Relaxed structures from a DFT study of these cases:
- bis(ethylcyclopentadienyl)ruthenium adsorbed on a full inhibitor layer of (dimethylamino)trimethylsilane (bound by SiMe3(NMe2) → SiC5H14N* + ½ H2; 2.0 per nm²) on bare W(110)
- the reaction Ru(EtCp)2 → C14H17Ru* + H* (by C-H scission; Ru(EtCp)2 = bis(ethylcyclopentadienyl)ruthenium) at a full inhibitor layer of (dimethylamino)trimethylsilane (bound by SiMe3(NMe2) → SiC5H14N* + ½ H2; 2.0 per nm²) on bare W(110)
- the reaction [C5H14NSi]* + Ru(EtCp)2 → EtCp* + [C5H14NSi]Ru(EtCp)* (Ru(EtCp)2 = bis(ethylcyclopentadienyl)ruthenium) at a full inhibitor layer of (dimethylamino)trimethylsilane (bound by SiMe3(NMe2) → SiC5H14N* + ½ H2; 2.0 per nm²) on bare W(110)
- bis(ethylcyclopentadienyl)ruthenium adsorbed on a full inhibitor layer of (dimethylamino)trimethylsilane (bound by SiMe3(NMe2) → SiC5H14N* + ½ H2; 2.0 per nm²), less one molecule per cell, on bare W(110)
- the reaction Ru(EtCp)2 → C14H17Ru* + H* (by C-H scission; Ru(EtCp)2 = bis(ethylcyclopentadienyl)ruthenium) at a full inhibitor layer of (dimethylamino)trimethylsilane (bound by SiMe3(NMe2) → SiC5H14N* + ½ H2; 2.0 per nm²), less one molecule per cell, on bare W(110)

They can include metastable forms and reference structures, such as a clean host or a free molecule. Learned potentials proposed many of the starting structures, and made any amorphous part.

A slab (C29H60N3RuSi3W84), relaxed in r2SCAN+rVV10 with the first 42 atoms held:
180
Lattice="12.9382 0 0 -5.9863 11.47 0 0 0 30" pbc="T T F"
W 3.862 0.273 6
W 11.586 0.819 6
W 6.373 1.365 6
W 1.159 1.912 6
W 8.883 2.458 6
W 3.669 3.004 6
W -1.545 3.55 6
W 6.179 4.096 6
W 0.965 4.643 6
W 8.69 5.189 6
W 3.476 5.735 6
W -1.738 6.281 6
W 5.986 6.827 6
W 0.772 7.374 6
W 8.497 7.92 6
W 3.283 8.466 6
W -1.931 9.012 6
W 5.793 9.558 6
W 0.579 10.104 6
W -4.635 10.651 6
W 3.09 11.197 6
W 0 0 8.235
W 7.724 0.546 8.235
W 2.51 1.092 8.235
W 10.235 1.639 8.235
W 5.021 2.185 8.235
W -0.193 2.731 8.235
W 7.531 3.277 8.235
W 2.317 3.823 8.235
W 10.042 4.37 8.235
W 4.828 4.916 8.235
W -0.386 5.462 8.235
W 7.338 6.008 8.235
W 2.124 6.554 8.235
W -3.09 7.101 8.235
W 4.635 7.647 8.235
W -0.579 8.193 8.235
W 7.145 8.739 8.235
W 1.931 9.285 8.235
W -3.283 9.832 8.235
W 4.441 10.378 8.235
W -0.772 10.924 8.235
W 5.805 9.548 10.442
W 3.869 0.27 10.473
W 11.587 0.825 10.471
W 6.368 1.379 10.463
W 1.166 1.918 10.479
W 8.883 2.458 10.488
W 3.666 2.987 10.474
W -1.545 3.549 10.462
W 6.183 4.114 10.475
W 0.957 4.637 10.475
W 8.682 5.183 10.488
W 3.472 5.723 10.464
W -1.744 6.265 10.479
W 5.98 6.829 10.471
W 0.776 7.387 10.477
W 8.489 7.906 10.475
W 3.281 8.471 10.476
W -1.933 9.015 10.466
W 0.583 10.111 10.486
W -4.623 10.669 10.476
W 3.073 11.186 10.472
W 0.029 0.03 12.614
W 10.276 1.651 12.616
W 5.065 2.176 12.606
W 2.288 3.861 12.648
W 4.787 4.918 12.61
W -0.412 5.479 12.625
W 2.118 6.568 12.618
W -3.112 7.087 12.622
W 4.598 7.667 12.601
W -0.593 8.189 12.624
W 7.136 8.767 12.6
W -3.272 9.812 12.615
W 4.435 10.356 12.607
W -0.738 10.914 12.615
W 7.767 0.508 12.67
W 2.532 1.078 12.75
W -0.181 2.71 12.687
W 7.554 3.258 12.664
W 9.992 4.381 12.724
W 7.308 6.057 12.744
W 1.888 9.229 12.809
C 9.404 0.262 14.311
H 4.225 10.895 14.494
C 0.777 3.47 14.576
C 8.941 3.765 14.644
H 7.899 3.29 14.707
H 1.82 3.941 14.667
H 9.96 1.119 14.775
N 2.577 1.208 15.136
H 4.631 1.712 15.115
H 0.188 4.253 15.086
N 7.212 6.087 15.145
H 6.507 11.396 15.1
H 9.532 3.01 15.18
H 5.11 5.865 15.176
H -2.688 7.2 15.244
N 1.964 9.3 15.175
H 6.242 7.953 15.349
H 8.01 8.048 15.299
H 3.561 3.078 15.424
H 6.006 4.347 15.368
H 2.777 7.362 15.373
H 3.982 8.658 15.357
H -0.148 9.457 15.397
H -4.043 10.664 15.36
H -2.295 10.908 15.428
H 5.935 0.258 15.547
H 0.503 7.819 15.524
C 3.713 2.02 15.633
C 5.994 5.403 15.642
Si 1.015 1.971 15.67
Si 8.699 5.235 15.748
C 7.168 7.468 15.68
C 2.992 8.377 15.723
Si 2.328 11.018 15.665
C -3.258 11.327 15.73
C 0.679 8.866 15.789
C -0.285 0.649 15.912
C -2.847 6.451 16.028
H 11.695 1.146 16.087
H -1.908 5.894 16.105
C 6.776 0.444 16.21
H 6.962 1.522 16.193
H 3.861 1.869 16.711
H 5.906 5.501 16.732
H -0.039 0.08 16.816
H 7.19 7.465 16.78
H 2.972 8.386 16.815
H -3.298 11.375 16.829
H 0.724 8.948 16.884
H -3.012 6.979 16.974
H 4.376 10.526 17.063
H 6.512 0.152 17.232
C 3.386 10.958 17.224
C 1.275 2.545 17.447
H 3.284 5.308 17.379
H 7.585 3.782 17.477
C 8.32 4.589 17.483
H 9.511 0.513 17.583
H 1.994 3.356 17.57
H 0.614 5.492 17.711
H 0.322 2.898 17.855
H 9.246 4.188 17.91
C 2.771 5.994 18.039
H 5.133 7.856 17.982
H 2.892 10.397 18.023
H 1.596 1.712 18.081
H 7.965 5.367 18.166
C 1.357 6.101 18.203
H 4.805 3.846 18.733
H 5.421 6.343 18.815
C 3.404 6.993 18.848
C 4.87 7.287 18.885
C 1.103 7.164 19.12
H 6.245 3.023 19.357
H 4.662 2.261 19.494
C 5.188 3.218 19.541
H 0.131 7.495 19.453
C 2.36 7.716 19.515
H 2.389 2.714 20.039
Ru 2.287 5.628 20.126
C 5.323 8.062 20.114
H 6.406 8.197 20.112
H 4.868 9.054 20.145
H 2.499 8.537 20.202
C 2.398 3.537 20.734
C 4.988 3.895 20.892
H 5.579 4.816 20.938
H 5.042 7.535 21.028
H 0.222 3.829 21.167
C 3.563 4.223 21.207
C 1.244 4.132 21.329
H 5.383 3.244 21.682
C 3.11 5.246 22.103
C 1.685 5.19 22.178
H 3.746 5.932 22.642
H 1.055 5.83 22.776

A slab (C29H60N3RuSi3W84), relaxed in r2SCAN+rVV10 with the first 42 atoms held:
180
Lattice="12.9382 0 0 -5.9863 11.47 0 0 0 30" pbc="T T F"
W 3.862 0.273 6
W 11.586 0.819 6
W 6.373 1.365 6
W 1.159 1.912 6
W 8.883 2.458 6
W 3.669 3.004 6
W -1.545 3.55 6
W 6.179 4.096 6
W 0.965 4.643 6
W 8.69 5.189 6
W 3.476 5.735 6
W -1.738 6.281 6
W 5.986 6.827 6
W 0.772 7.374 6
W 8.497 7.92 6
W 3.283 8.466 6
W -1.931 9.012 6
W 5.793 9.558 6
W 0.579 10.104 6
W -4.635 10.651 6
W 3.09 11.197 6
W 0 0 8.235
W 7.724 0.546 8.235
W 2.51 1.092 8.235
W 10.235 1.639 8.235
W 5.021 2.185 8.235
W -0.193 2.731 8.235
W 7.531 3.277 8.235
W 2.317 3.823 8.235
W 10.042 4.37 8.235
W 4.828 4.916 8.235
W -0.386 5.462 8.235
W 7.338 6.008 8.235
W 2.124 6.554 8.235
W -3.09 7.101 8.235
W 4.635 7.647 8.235
W -0.579 8.193 8.235
W 7.145 8.739 8.235
W 1.931 9.285 8.235
W -3.283 9.832 8.235
W 4.441 10.378 8.235
W -0.772 10.924 8.235
W 5.805 9.547 10.443
W 3.867 0.269 10.474
W 11.585 0.824 10.468
W 6.367 1.379 10.465
W 1.167 1.918 10.477
W 8.883 2.459 10.487
W 3.669 2.986 10.47
W -1.542 3.551 10.465
W 6.184 4.114 10.474
W 0.957 4.64 10.473
W 8.684 5.183 10.489
W 3.474 5.725 10.462
W -1.744 6.265 10.481
W 5.982 6.83 10.47
W 0.775 7.387 10.479
W 8.49 7.906 10.476
W 3.281 8.471 10.476
W -1.932 9.016 10.467
W 0.582 10.111 10.487
W -4.623 10.669 10.476
W 3.072 11.186 10.472
W 0.026 0.03 12.608
W 10.271 1.651 12.614
W 5.059 2.176 12.604
W 2.295 3.865 12.63
W 4.79 4.923 12.607
W -0.404 5.469 12.641
W 2.126 6.578 12.616
W -3.107 7.085 12.621
W 4.6 7.669 12.602
W -0.589 8.185 12.625
W 7.136 8.769 12.603
W -3.272 9.817 12.616
W 4.438 10.359 12.61
W -0.743 10.915 12.62
W 7.764 0.509 12.668
W -0.187 2.709 12.676
W 7.552 3.26 12.665
W 9.99 4.379 12.728
W 7.309 6.057 12.744
W 2.513 1.084 12.76
W 1.889 9.231 12.813
C 9.398 0.271 14.309
C 0.756 3.587 14.518
H 4.216 10.904 14.499
C 8.939 3.768 14.65
H 1.813 4.039 14.61
H 7.894 3.301 14.711
H 9.953 1.125 14.778
H 0.188 4.396 15.02
N 2.515 1.278 15.14
H 4.59 1.681 15.096
N 7.225 6.1 15.145
H 12.391 0.137 15.248
H 9.526 3.01 15.185
H 5.122 5.887 15.186
H -2.657 7.187 15.233
N 1.98 9.305 15.179
H 6.266 7.972 15.344
H 8.035 8.058 15.273
H 3.59 3.104 15.391
H 6.012 4.368 15.397
H 2.848 7.392 15.383
H 4.017 8.72 15.351
H -0.135 9.404 15.421
H -4.208 10.777 15.426
H 5.888 0.198 15.527
H 0.563 7.787 15.544
H -2.449 10.93 15.468
C 3.693 2.043 15.616
Si 0.992 2.128 15.675
C 6.005 5.428 15.656
C 7.194 7.486 15.668
C 3.037 8.415 15.725
Si 2.306 11.033 15.656
Si 8.707 5.241 15.751
C 0.713 8.838 15.806
C -3.386 11.406 15.77
C -0.358 0.884 16.025
C -2.833 6.452 16.027
H 6.879 1.508 16.136
H -1.899 5.89 16.127
C 6.728 0.426 16.18
H 11.648 1.437 16.175
H 3.84 1.9 16.693
H 5.923 5.54 16.745
H 7.228 7.493 16.767
H 3.024 8.433 16.818
H 2.578 0.018 16.867
H 0.766 8.925 16.901
H -0.129 0.363 16.962
H -3.006 6.997 16.962
H 4.358 10.626 17.071
H 6.478 0.148 17.21
C 3.35 11.018 17.225
C 1.335 2.818 17.398
H 2.063 3.63 17.42
H 7.583 3.815 17.504
C 8.33 4.612 17.493
H 3.526 5.67 17.503
H 9.433 0.581 17.577
H 0.398 3.207 17.81
H 9.252 4.203 17.919
H 5.241 8.306 17.912
H 2.875 10.443 18.025
H 1.681 2.039 18.085
H 7.993 5.404 18.169
H 0.908 5.639 18.158
C 3.046 6.301 18.238
H 4.47 3.662 18.307
H 5.801 2.512 18.517
C 1.658 6.295 18.57
H 5.734 6.841 18.733
C 5.126 7.744 18.849
C 4.92 2.943 18.994
C 3.692 7.34 18.984
H 4.2 2.135 19.144
C 1.435 7.327 19.53
C 2.684 7.973 19.782
H 6.715 8.795 19.875
H 0.488 7.579 19.98
C 5.653 8.583 20.003
H 6.036 4.387 20.139
H 5.131 9.541 20.063
C 5.281 3.613 20.311
H 2.35 2.995 20.405
Ru 2.845 5.871 20.356
H 2.842 8.798 20.459
H 5.751 2.876 20.975
C 2.753 3.794 21.008
C 4.12 4.224 21.031
H 5.516 8.064 20.954
C 2.008 4.6 21.922
C 4.203 5.304 21.967
H 0.955 4.51 22.133
H 5.108 5.832 22.227
C 2.906 5.536 22.515
H 2.654 6.277 23.257

A slab (C29H60N3RuSi3W84), relaxed in r2SCAN+rVV10 with the first 42 atoms held:
180
Lattice="12.9382 0 0 -5.9863 11.47 0 0 0 30" pbc="T T F"
W 3.862 0.273 6
W 11.586 0.819 6
W 6.373 1.365 6
W 1.159 1.912 6
W 8.883 2.458 6
W 3.669 3.004 6
W -1.545 3.55 6
W 6.179 4.096 6
W 0.965 4.643 6
W 8.69 5.189 6
W 3.476 5.735 6
W -1.738 6.281 6
W 5.986 6.827 6
W 0.772 7.374 6
W 8.497 7.92 6
W 3.283 8.466 6
W -1.931 9.012 6
W 5.793 9.558 6
W 0.579 10.104 6
W -4.635 10.651 6
W 3.09 11.197 6
W 0 0 8.235
W 7.724 0.546 8.235
W 2.51 1.092 8.235
W 10.235 1.639 8.235
W 5.021 2.185 8.235
W -0.193 2.731 8.235
W 7.531 3.277 8.235
W 2.317 3.823 8.235
W 10.042 4.37 8.235
W 4.828 4.916 8.235
W -0.386 5.462 8.235
W 7.338 6.008 8.235
W 2.124 6.554 8.235
W -3.09 7.101 8.235
W 4.635 7.647 8.235
W -0.579 8.193 8.235
W 7.145 8.739 8.235
W 1.931 9.285 8.235
W -3.283 9.832 8.235
W 4.441 10.378 8.235
W -0.772 10.924 8.235
W -1.536 3.56 10.447
W 3.866 0.272 10.471
W 11.595 0.82 10.473
W 6.367 1.367 10.455
W 1.17 1.912 10.5
W 8.877 2.464 10.47
W 3.66 2.981 10.47
W 6.179 4.113 10.47
W 0.962 4.633 10.489
W 8.68 5.185 10.48
W 3.467 5.72 10.48
W -1.747 6.266 10.479
W 5.98 6.833 10.463
W 0.776 7.386 10.498
W 8.489 7.907 10.472
W 3.275 8.464 10.484
W -1.928 9.016 10.462
W 5.814 9.563 10.454
W 0.582 10.097 10.489
W -4.619 10.666 10.474
W 3.079 11.181 10.461
W 10.229 1.67 12.536
W 5.062 2.169 12.593
W 7.552 3.253 12.65
W 4.838 4.904 12.581
W -0.491 5.437 12.631
W -3.156 7.087 12.61
W 4.623 7.67 12.605
W 7.121 8.775 12.597
W -3.278 9.81 12.587
W 4.431 10.367 12.614
W -0.727 10.895 12.606
W -0.001 0.049 12.705
W 7.754 0.497 12.65
W -0.195 2.748 12.674
W 2.276 3.841 12.739
W 9.965 4.377 12.73
W 7.309 6.043 12.75
W 2.185 6.536 12.672
W -0.573 8.166 12.656
W 2.575 1.097 12.766
W 1.916 9.215 12.826
H -0.58 6.806 13.947
C 9.429 0.348 14.254
H 4.265 10.999 14.475
C -0.214 1.325 14.63
C 8.938 3.711 14.647
H 9.967 1.242 14.661
H -0.09 2.447 14.731
H 7.93 3.166 14.687
C 2.219 5.061 14.692
H 2.225 6.206 14.66
H 11.756 1.131 15.111
H 5.054 5.768 15.078
H -3.007 10.147 15.134
N 2.698 0.796 15.17
H 9.57 2.981 15.169
H 3.197 4.9 15.162
N 7.142 5.955 15.15
H -1.526 11.119 15.155
H 4.405 2.037 15.282
H 5.912 4.221 15.303
H -2.721 7.033 15.289
H 6.211 7.84 15.323
N 2.06 9.5 15.266
H 7.626 9.762 15.312
H 6.137 0.823 15.386
H 7.978 7.86 15.411
H -0.036 9.705 15.413
H 0.165 5.113 15.451
H 4.091 8.94 15.517
C -2.543 11.049 15.547
H 2.887 2.856 15.622
C 5.903 5.276 15.583
H 2.944 7.607 15.618
H 0.561 8.057 15.569
C 7.089 7.315 15.714
Si 2.39 11.232 15.677
Si 1.012 0.66 15.837
C 3.432 1.931 15.775
C 1.149 4.762 15.783
Si 8.618 5.122 15.79
C 0.759 9.095 15.838
H 1.051 3.684 15.901
C 3.108 8.647 15.891
C -2.942 6.342 16.109
C 6.868 0.726 16.183
C -5.393 10.362 16.215
H -2.024 5.774 16.293
H 7.207 1.734 16.442
H 6.501 10.32 16.541
H -2.486 10.941 16.643
H 5.751 5.376 16.666
H 3.596 1.766 16.849
H 7.027 7.293 16.814
H 0.761 9.187 16.933
H -3.16 6.934 17.005
H 3.08 8.725 16.982
H -4.774 9.928 17.004
H 6.408 0.289 17.075
C 1.514 5.407 17.093
H 4.449 10.859 17.099
C 3.473 11.332 17.215
H -0.034 6.993 17.349
H 9.625 0.923 17.431
C 0.988 1.456 17.529
H 7.375 3.718 17.48
C 8.191 4.443 17.499
H 1.153 2.531 17.594
H 3.39 4.332 17.681
C 0.897 6.56 17.678
H 9.071 3.931 17.902
C 2.698 5.143 17.86
H 0.008 1.244 17.97
H 2.99 10.897 18.095
H 1.729 0.967 18.17
H 7.926 5.228 18.213
C 1.72 7.038 18.747
H -1.165 3.136 18.877
H -2.445 5.604 18.863
C 2.838 6.153 18.862
Ru 0.987 5.084 19.25
H 1.529 7.904 19.365
C -0.607 3.651 19.646
H 3.642 6.233 19.579
C -2.173 5.733 19.913
H -1.942 6.794 20.047
H 1.1 2.261 20.071
C -0.953 4.924 20.209
C 0.591 3.188 20.276
H 8.71 5.955 20.594
H 9.313 4.296 20.652
C 9.587 5.341 20.807
C 0.991 4.167 21.232
C 0.041 5.231 21.194
H 0.068 6.131 21.792
H 1.863 4.114 21.867
H 9.841 5.467 21.861

A slab (C29H60N3RuSi3W84), relaxed in r2SCAN+rVV10 with the first 42 atoms held:
180
Lattice="12.9382 0 0 -5.9863 11.47 0 0 0 30" pbc="T T F"
W 3.862 0.273 6
W 11.586 0.819 6
W 6.373 1.365 6
W 1.159 1.912 6
W 8.883 2.458 6
W 3.669 3.004 6
W -1.545 3.55 6
W 6.179 4.096 6
W 0.965 4.643 6
W 8.69 5.189 6
W 3.476 5.735 6
W -1.738 6.281 6
W 5.986 6.827 6
W 0.772 7.374 6
W 8.497 7.92 6
W 3.283 8.466 6
W -1.931 9.012 6
W 5.793 9.558 6
W 0.579 10.104 6
W -4.635 10.651 6
W 3.09 11.197 6
W 0 0 8.235
W 7.724 0.546 8.235
W 2.51 1.092 8.235
W 10.235 1.639 8.235
W 5.021 2.185 8.235
W -0.193 2.731 8.235
W 7.531 3.277 8.235
W 2.317 3.823 8.235
W 10.042 4.37 8.235
W 4.828 4.916 8.235
W -0.386 5.462 8.235
W 7.338 6.008 8.235
W 2.124 6.554 8.235
W -3.09 7.101 8.235
W 4.635 7.647 8.235
W -0.579 8.193 8.235
W 7.145 8.739 8.235
W 1.931 9.285 8.235
W -3.283 9.832 8.235
W 4.441 10.378 8.235
W -0.772 10.924 8.235
W -1.537 3.557 10.448
W 3.866 0.275 10.469
W 11.595 0.816 10.471
W 6.368 1.371 10.452
W 1.168 1.909 10.501
W 8.878 2.466 10.47
W 3.658 2.985 10.468
W 6.179 4.115 10.471
W 0.959 4.633 10.49
W 8.682 5.188 10.489
W 3.465 5.72 10.479
W -1.75 6.263 10.478
W 5.98 6.831 10.464
W 0.777 7.389 10.489
W 8.489 7.904 10.474
W 3.274 8.462 10.489
W -1.927 9.011 10.464
W 5.812 9.56 10.452
W 0.585 10.104 10.486
W -4.618 10.663 10.472
W 3.078 11.181 10.46
W 10.231 1.664 12.534
W 5.059 2.176 12.587
W 4.828 4.907 12.586
W -0.475 5.409 12.611
W -3.134 7.085 12.647
W 4.618 7.667 12.602
W -0.585 8.198 12.626
W 7.132 8.761 12.594
W -3.282 9.817 12.585
W 4.43 10.362 12.611
W -0.736 10.913 12.605
W 0 0.036 12.705
W 7.754 0.5 12.651
W -0.197 2.722 12.679
W 7.552 3.249 12.65
W 2.271 3.849 12.734
W 9.957 4.358 12.747
W 2.148 6.542 12.681
W 2.577 1.103 12.766
W 7.319 6.048 12.752
W 1.901 9.218 12.827
H -1.387 6.868 13.713
C 9.438 0.347 14.247
H 4.273 10.99 14.464
H 9.987 1.242 14.644
C -0.186 1.258 14.646
H -0.113 2.383 14.746
H 7.921 3.098 14.681
C 8.897 3.702 14.668
C 2.114 5.084 14.686
H 2.108 6.229 14.659
H 4.975 5.719 14.932
H 11.792 1.022 15.121
N 7.055 5.922 15.143
H -1.406 11.309 15.147
N 2.746 0.849 15.172
H 9.556 2.991 15.183
H 5.835 4.178 15.239
H 3.06 4.928 15.219
H -2.805 10.223 15.161
H 4.376 2.189 15.276
H 0.003 5.102 15.276
H 6.126 7.813 15.297
N 2.027 9.518 15.269
H -4.948 9.695 15.326
H 6.259 1.016 15.449
H -0.053 9.847 15.398
C 5.796 5.237 15.499
H -2.83 6.983 15.453
H 7.882 7.817 15.478
H 0.44 8.16 15.484
H 2.811 2.92 15.608
H 2.8 7.583 15.642
H 4.018 8.852 15.559
C -2.409 11.162 15.557
C 0.968 4.777 15.69
C 6.978 7.274 15.726
Si 2.426 11.235 15.689
Si 1.072 0.623 15.839
C 3.41 2.03 15.769
H 0.88 3.697 15.812
Si 8.498 5.071 15.836
C 0.694 9.172 15.805
C 3.015 8.613 15.915
C 6.96 0.786 16.248
C -3.074 6.274 16.249
C -5.212 10.296 16.194
H 6.659 10.142 16.379
H -2.167 5.693 16.454
H 7.374 1.729 16.614
H 5.563 5.352 16.566
H -2.327 11.078 16.653
H 3.582 1.881 16.844
H 6.86 7.232 16.82
H 0.685 9.214 16.903
C 1.19 5.421 17.03
H 2.971 8.695 17.007
H 4.516 10.76 17.031
H 6.44 0.308 17.084
H -0.322 7.062 17.083
H -4.656 9.943 17.068
H -3.318 6.842 17.153
C 3.565 11.272 17.19
H 9.772 0.853 17.408
H 7.099 3.71 17.438
C 1.004 1.407 17.538
C 7.97 4.364 17.505
C 0.535 6.591 17.537
H 1.036 2.496 17.588
H 8.79 3.772 17.923
H 2.889 4.239 17.891
H 0.064 1.084 17.995
C 2.219 5.084 17.971
H 3.099 10.85 18.085
H 1.808 1.016 18.171
H -1.449 2.89 18.224
H 7.739 5.148 18.234
C 1.186 7.003 18.745
H -2.59 5.238 18.879
Ru 0.298 5.068 19.034
C 2.228 6.06 19.017
C -1.2 3.496 19.083
C -1.808 4.742 19.432
H 0.927 7.857 19.354
H -1.575 7.799 19.633
H 2.894 6.076 19.868
H 0.456 2.351 20.076
C -0.192 3.213 20.06
H -3.167 7.208 20.106
C -2.205 7.555 20.49
C -1.185 5.241 20.621
C -0.184 4.288 21.002
H -2.388 8.467 21.06
C -1.542 6.493 21.36
H -0.638 6.898 21.823
H 0.476 4.381 21.853
H -2.216 6.233 22.186

A slab (C15H42N3Si3W84), relaxed in r2SCAN+rVV10 with the first 42 atoms held:
147
Lattice="12.9382 0 0 -5.9863 11.47 0 0 0 25" pbc="T T F"
W 3.862 0.273 6
W 11.586 0.819 6
W 6.373 1.365 6
W 1.159 1.912 6
W 8.883 2.458 6
W 3.669 3.004 6
W -1.545 3.55 6
W 6.179 4.096 6
W 0.965 4.643 6
W 8.69 5.189 6
W 3.476 5.735 6
W -1.738 6.281 6
W 5.986 6.827 6
W 0.772 7.374 6
W 8.497 7.92 6
W 3.283 8.466 6
W -1.931 9.012 6
W 5.793 9.558 6
W 0.579 10.104 6
W -4.635 10.651 6
W 3.09 11.197 6
W 0 0 8.235
W 7.724 0.546 8.235
W 2.51 1.092 8.235
W 10.235 1.639 8.235
W 5.021 2.185 8.235
W -0.193 2.731 8.235
W 7.531 3.277 8.235
W 2.317 3.823 8.235
W 10.042 4.37 8.235
W 4.828 4.916 8.235
W -0.386 5.462 8.235
W 7.338 6.008 8.235
W 2.124 6.554 8.235
W -3.09 7.101 8.235
W 4.635 7.647 8.235
W -0.579 8.193 8.235
W 7.145 8.739 8.235
W 1.931 9.285 8.235
W -3.283 9.832 8.235
W 4.441 10.378 8.235
W -0.772 10.924 8.235
W 3.867 0.269 10.472
W 11.589 0.82 10.48
W 6.368 1.374 10.458
W 1.159 1.898 10.49
W 8.883 2.464 10.481
W 3.662 2.988 10.465
W -1.538 3.559 10.46
W 6.186 4.115 10.469
W 0.956 4.633 10.474
W 8.684 5.188 10.488
W 3.476 5.731 10.463
W -1.746 6.268 10.473
W 5.981 6.833 10.473
W 0.778 7.38 10.484
W 8.485 7.907 10.474
W 3.28 8.468 10.482
W -1.933 9.011 10.46
W 5.813 9.561 10.457
W 0.581 10.103 10.488
W -4.621 10.662 10.474
W 3.072 11.181 10.463
W 10.219 1.654 12.56
W 5.077 2.174 12.59
W 2.312 3.812 12.611
W 4.803 4.912 12.601
W -0.404 5.431 12.638
W 2.116 6.538 12.625
W -3.105 7.086 12.618
W 4.601 7.666 12.607
W -0.596 8.175 12.618
W 7.128 8.776 12.611
W -3.29 9.818 12.595
W 4.423 10.356 12.618
W -0.744 10.908 12.616
W 0.008 0.04 12.721
W 7.75 0.496 12.664
W -0.181 2.736 12.682
W 7.557 3.265 12.659
W 9.998 4.381 12.731
W 7.306 6.049 12.747
W 2.567 1.087 12.761
W 1.877 9.217 12.811
C 9.406 0.263 14.293
H 4.292 10.95 14.475
C -0.223 1.314 14.62
C 8.964 3.75 14.646
H 9.896 1.161 14.745
H -0.231 2.453 14.71
H 7.946 3.228 14.706
H 11.762 1.041 15.093
H 5.084 5.728 15.132
N 7.179 6.017 15.145
N 2.726 1.052 15.183
H 4.393 2.355 15.194
H 9.586 3.016 15.177
H -2.763 7.206 15.232
N 1.901 9.327 15.217
H -1.448 11.463 15.195
H 6.181 7.87 15.345
H 7.947 7.969 15.332
H -2.878 10.43 15.336
H 2.841 3.166 15.405
H 6.026 4.241 15.367
H 2.504 7.316 15.418
H 3.837 8.477 15.423
H -0.178 9.72 15.421
H 6.334 0.965 15.539
H 0.271 8.011 15.477
C 5.973 5.3 15.622
C -2.441 11.38 15.646
C 3.409 2.273 15.673
C 7.101 7.387 15.693
Si 2.401 11.018 15.691
Si 8.684 5.205 15.759
C 2.82 8.301 15.777
C 0.565 9.018 15.792
H -5.123 9.934 15.757
Si 1.053 0.913 15.888
C -2.889 6.454 16.02
H -1.935 5.921 16.081
C 7.012 0.634 16.323
C -5.21 10.667 16.559
H 7.503 1.524 16.733
H 5.853 5.413 16.707
H -2.33 11.392 16.742
H 3.55 2.235 16.762
H 7.103 7.379 16.794
H 2.797 8.309 16.874
H 0.597 9.051 16.891
H 4.457 10.271 16.936
H 6.707 10.616 16.949
H 0.976 3.147 17.021
H -3.054 6.982 16.966
H 6.451 0.164 17.134
C 3.572 10.87 17.157
C 0.899 2.103 17.332
H 9.894 0.408 17.425
H -4.527 10.402 17.368
H 7.58 3.766 17.512
C 8.33 4.559 17.496
H -0.095 1.964 17.77
H 9.259 4.144 17.9
H 3.088 10.445 18.04
H 1.63 1.927 18.125
H 8.007 5.345 18.186
